Relaxed structures: P21/m Ta2Se3(10-1) on Fm-3m Al(110)

2 cells of Ta2Se3(10-1) on 6 of Al(110), with [010] along [1-1-1]; the film is strained by +0.9% and −1.7% in the plane and +0.6% along its normal. The learned potential PET-MAD placed the film on the substrate, for up to three pairs of terminations. DFT then relaxed up to 6 Å on each side of the interface, with the rest of the substrate held and the rest of the film rigid, and the same atoms of each slab alone.

The interface (54 Al, 24 Se and 16 Ta atoms), relaxed in r2SCAN+rVV10:
94
Lattice="5.6254 3.9777 0 -5.6254 7.9555 0 0 0 36" pbc="T T F"
Al 0 0.001 6.516
Al -2.813 3.978 6.516
Al 0 3.978 6.516
Al 2.812 3.978 6.516
Al -2.813 7.956 6.516
Al 0 7.956 6.516
Al 1.405 1.988 7.836
Al -1.407 5.965 7.836
Al 1.406 5.965 7.836
Al 4.218 5.965 7.836
Al -1.407 9.943 7.836
Al 1.406 9.943 7.836
Al -2.812 3.976 9.308
Al 0.001 3.976 9.308
Al 2.814 3.976 9.308
Al -5.624 7.954 9.308
Al -2.812 7.954 9.308
Al 0.001 7.954 9.308
Al -1.405 1.987 10.678
Al 1.407 1.987 10.678
Al -4.218 5.965 10.678
Al -1.405 5.965 10.678
Al 1.407 5.965 10.678
Al -1.405 9.943 10.678
Al 0 0 12.118
Al -2.813 3.978 12.118
Al 0 3.978 12.118
Al 2.813 3.978 12.118
Al -2.813 7.955 12.118
Al 0 7.956 12.118
Al -1.403 1.998 13.539
Al 1.418 2.002 13.54
Al 1.393 5.961 13.549
Al 1.408 9.94 13.526
Al -1.412 9.957 13.544
Al -1.406 5.955 13.55
Al 0.013 0.009 14.884
Al 2.805 4.006 14.947
Al -2.8 7.959 14.899
Al -0.008 7.959 14.914
Al 2.801 7.952 14.911
Al -0.002 3.959 14.969
Al -4.211 5.972 16.318
Al 4.21 5.962 16.335
Al 1.423 2.011 16.361
Al -1.38 5.927 16.392
Al 1.371 5.957 16.398
Al -1.42 9.998 16.378
Al -2.8 7.936 17.635
Al -5.591 7.978 17.649
Al 2.791 7.929 17.666
Al 0.017 8.03 17.687
Al -0.043 3.871 17.839
Al 2.799 4.081 17.81
Se 2.515 2.273 20.036
Se -2.764 6.784 19.969
Se 5.334 4.254 20.154
Se 0.112 8.65 20.226
Se 3.194 7.317 20.337
Se 0.341 5.373 20.381
Ta 0.036 2.871 20.8
Ta 2.788 4.825 20.803
Ta -1.149 10.207 21.73
Ta -3.746 8.278 21.759
Ta -3.549 5.28 21.903
Ta -1.125 7.085 21.913
Ta 0.824 4.665 22.869
Ta 3.664 6.661 22.878
Se 0.513 2.163 23.241
Se 3.294 4.157 23.242
Se 0.734 10.725 23.465
Se 1.139 7.246 23.619
Se -2.047 8.737 23.59
Se -1.656 5.213 23.736
Se 0.949 4.521 25.993
Se 3.762 6.51 25.993
Se 1.304 1.035 26.112
Se 4.117 3.024 26.112
Se -1.271 7.661 26.299
Se 1.541 9.65 26.299
Ta -1.584 5.121 26.644
Ta 1.229 7.11 26.644
Ta 0.212 2.577 27.791
Ta 3.024 4.566 27.791
Ta -2.592 9.526 27.892
Ta 0.221 11.515 27.892
Ta -0.78 6.975 28.663
Ta 2.033 8.964 28.663
Se -1.143 4.502 29.198
Se 1.669 6.49 29.198
Se -3.239 7.461 29.504
Se -0.427 9.45 29.504
Se 1.955 3.1 29.612
Se 4.768 5.089 29.612

The strained slab of P21/m Ta2Se3(10-1) alone (24 Se and 16 Ta atoms), relaxed in r2SCAN+rVV10:
40
Lattice="5.6254 3.9777 0 -5.6254 7.9555 0 0 0 23.04" pbc="T T F"
Se 5.261 4.414 6.726
Se -2.78 6.822 6.674
Se 2.477 2.415 6.795
Se 0.075 8.754 6.902
Se 0.352 5.368 7.168
Se 3.174 7.394 7.173
Ta -0.003 2.895 7.685
Ta 2.818 4.904 7.679
Ta -3.888 8.286 8.412
Ta -0.949 10.447 8.439
Ta -3.69 5.391 8.602
Ta -1.112 7.122 8.592
Ta 0.814 4.723 9.686
Ta 3.644 6.726 9.689
Se 0.49 2.208 10.066
Se 3.298 4.225 10.065
Se -2.075 8.854 10.127
Se 0.748 10.842 10.269
Se -1.707 5.314 10.443
Se 1.095 7.313 10.368
Se 0.912 4.598 12.735
Se 3.724 6.587 12.735
Se 1.266 1.112 12.854
Se 4.079 3.101 12.854
Se -1.309 7.738 13.041
Se 1.504 9.727 13.041
Ta -1.621 5.198 13.386
Ta 1.192 7.187 13.386
Ta 0.174 2.655 14.533
Ta 2.987 4.643 14.533
Ta -2.629 9.604 14.634
Ta 0.183 11.592 14.634
Ta -0.818 7.052 15.405
Ta 1.995 9.041 15.405
Se -1.181 4.579 15.94
Se 1.632 6.568 15.94
Se -3.277 7.538 16.246
Se -0.464 9.527 16.246
Se 1.917 3.177 16.354
Se 4.73 5.166 16.354
